Relaxed surfaces of BeSiS3 (C222)

Miller indices refer to the conventional cell with roughly a = 14.2 Å, b = 5.0 Å, c = 5.1 Å. A slab's termination, or an adsorbate's site, needn't be the most stable one. Unless it was free, the lattice is the bulk crystal's, which may come from another functional.

A (001) slab (12 Be, 36 S and 12 Si atoms), relaxed in r2SCAN+rVV10 with the first 22 atoms held:
60
Lattice="7.5021 0 0 3.2097 9.2745 0 0 0 28.9596" pbc="T T F"
Be 0.802 2.319 11.94
Be 2.407 6.956 11.94
S 3.751 0 13.2
S 6.77 1.532 13.173
S 2.337 3.105 13.173
S 5.356 4.637 13.2
S 8.375 6.169 13.173
S 3.942 7.742 13.173
Be 0 0 14.48
Si 3.026 1.549 14.48
Si 6.081 3.088 14.48
Be 1.605 4.637 14.48
Si 4.631 6.186 14.48
Si 7.686 7.725 14.48
S 1.523 0.752 15.787
S 4.553 2.319 15.76
S 7.584 3.885 15.787
S 3.128 5.389 15.787
S 6.158 6.956 15.76
S 9.189 8.523 15.787
Be 0.802 2.319 17.02
Be 2.407 6.956 17.02
S 8.388 6.132 8.027
S 3.928 7.78 8.027
S 6.75 1.613 8.129
S 2.357 3.024 8.129
S 5.26 4.673 8.071
S 7.057 9.238 8.071
Be 0.802 2.319 9.22
Be 1.719 4.792 9.309
Si 4.597 6.318 9.334
Si 7.719 7.593 9.334
Be 10.598 9.12 9.309
Si 3.201 1.5 9.36
Si 5.906 3.137 9.36
S 1.512 0.806 10.595
S 7.595 3.831 10.595
S 3.157 5.425 10.699
S 6.158 6.956 10.661
S 9.16 8.487 10.699
S 4.553 2.319 10.767
S 3.668 0.047 18.233
S 6.78 1.522 18.246
S 2.327 3.115 18.246
S 5.439 4.59 18.233
S 8.409 6.257 18.382
S 3.907 7.654 18.382
Si 2.954 1.553 19.618
Si 6.153 3.084 19.618
Si 4.767 6.025 19.601
Si 7.55 7.887 19.601
Be 7.562 0.186 19.655
Be 1.545 4.452 19.655
Be 2.407 6.956 19.772
S 4.553 2.319 20.845
S 3.151 5.395 20.841
S 9.165 8.517 20.841
S 1.541 0.782 20.922
S 7.566 3.855 20.922
S 6.158 6.956 20.914

A (001) slab (12 Be, 36 S and 12 Si atoms), relaxed in r2SCAN+rVV10:
60
Lattice="4.9071 0 0 0 14.179 0 0 0 28.9596" pbc="T T F"
S 1.192 1.179 8.054
S 3.633 3.513 8.077
S 1.199 5.875 8.129
S 3.708 8.304 8.129
S 1.274 10.666 8.077
S 3.715 13 8.054
Be 0 7.09 9.232
Be 0 0 9.317
Si 2.402 2.211 9.34
Si 2.505 11.968 9.34
Si 0.072 4.493 9.356
Be 2.454 7.09 9.354
Si 4.835 9.686 9.356
S 3.752 5.905 10.613
S 1.155 8.274 10.613
S 3.706 1.186 10.702
S 1.295 3.495 10.72
S 3.612 10.684 10.72
S 1.201 12.993 10.702
Be 2.454 0 11.879
Be 0 7.09 12.029
S 1.214 1.184 13.176
S 3.702 3.541 13.196
S 1.259 5.89 13.174
S 3.649 8.289 13.174
S 1.205 10.638 13.196
S 3.693 12.995 13.176
Be 0 0 14.463
Si 2.449 2.354 14.462
Si 4.903 4.736 14.497
Be 2.454 7.09 14.497
Si 0.004 9.443 14.497
Si 2.458 11.825 14.462
S 3.712 1.2 15.786
S 1.249 3.548 15.763
S 3.668 5.905 15.783
S 1.239 8.274 15.783
S 3.658 10.631 15.763
S 1.195 12.979 15.786
Be 2.454 0 16.93
Be 0 7.09 17.08
S 3.749 3.594 18.239
S 1.158 10.585 18.239
S 1.299 1.185 18.347
S 1.252 5.903 18.258
S 3.655 8.276 18.258
S 3.608 12.994 18.347
Be 0 0 19.606
Si 2.526 2.597 19.604
Si 4.855 4.878 19.62
Be 2.454 7.09 19.643
Si 0.052 9.301 19.62
Si 2.381 11.582 19.604
Be 2.454 0 19.728
S 3.653 1.214 20.831
S 1.255 12.965 20.831
S 1.18 3.577 20.883
S 3.646 5.911 20.905
S 1.261 8.268 20.905
S 3.727 10.602 20.883

A (001) slab (6 Be, 18 S and 6 Si atoms), relaxed in r2SCAN+rVV10 with the first 10 atoms held:
30
Lattice="4.9071 0 0 -2.4535 7.0895 0 0 0 27.7266" pbc="T T F"
Be 2.454 0 11.94
S 1.208 1.193 13.173
S -1.227 3.545 13.2
S 1.245 5.896 13.173
Be 0 0 14.48
Si 2.454 2.353 14.48
Si 0 4.737 14.48
S 3.699 1.193 15.787
S 1.227 3.545 15.76
S -1.245 5.896 15.787
S -1.227 3.545 8.024
S 1.211 1.161 8.069
S 1.242 5.928 8.069
Be 2.454 0 9.19
Be 0 0 9.344
Si 2.261 2.58 9.285
Si 0.193 4.51 9.285
S 3.599 1.191 10.547
S -1.145 5.898 10.547
S 1.227 3.545 10.844
Be 2.454 0 17.111
S 1.212 1.214 18.241
S 1.241 5.875 18.241
S -1.227 3.545 18.273
Be 0 0 19.586
Si 2.497 2.33 19.589
Si -0.044 4.759 19.589
S 3.67 1.149 20.867
S 1.227 3.545 20.865
S -1.217 5.94 20.867
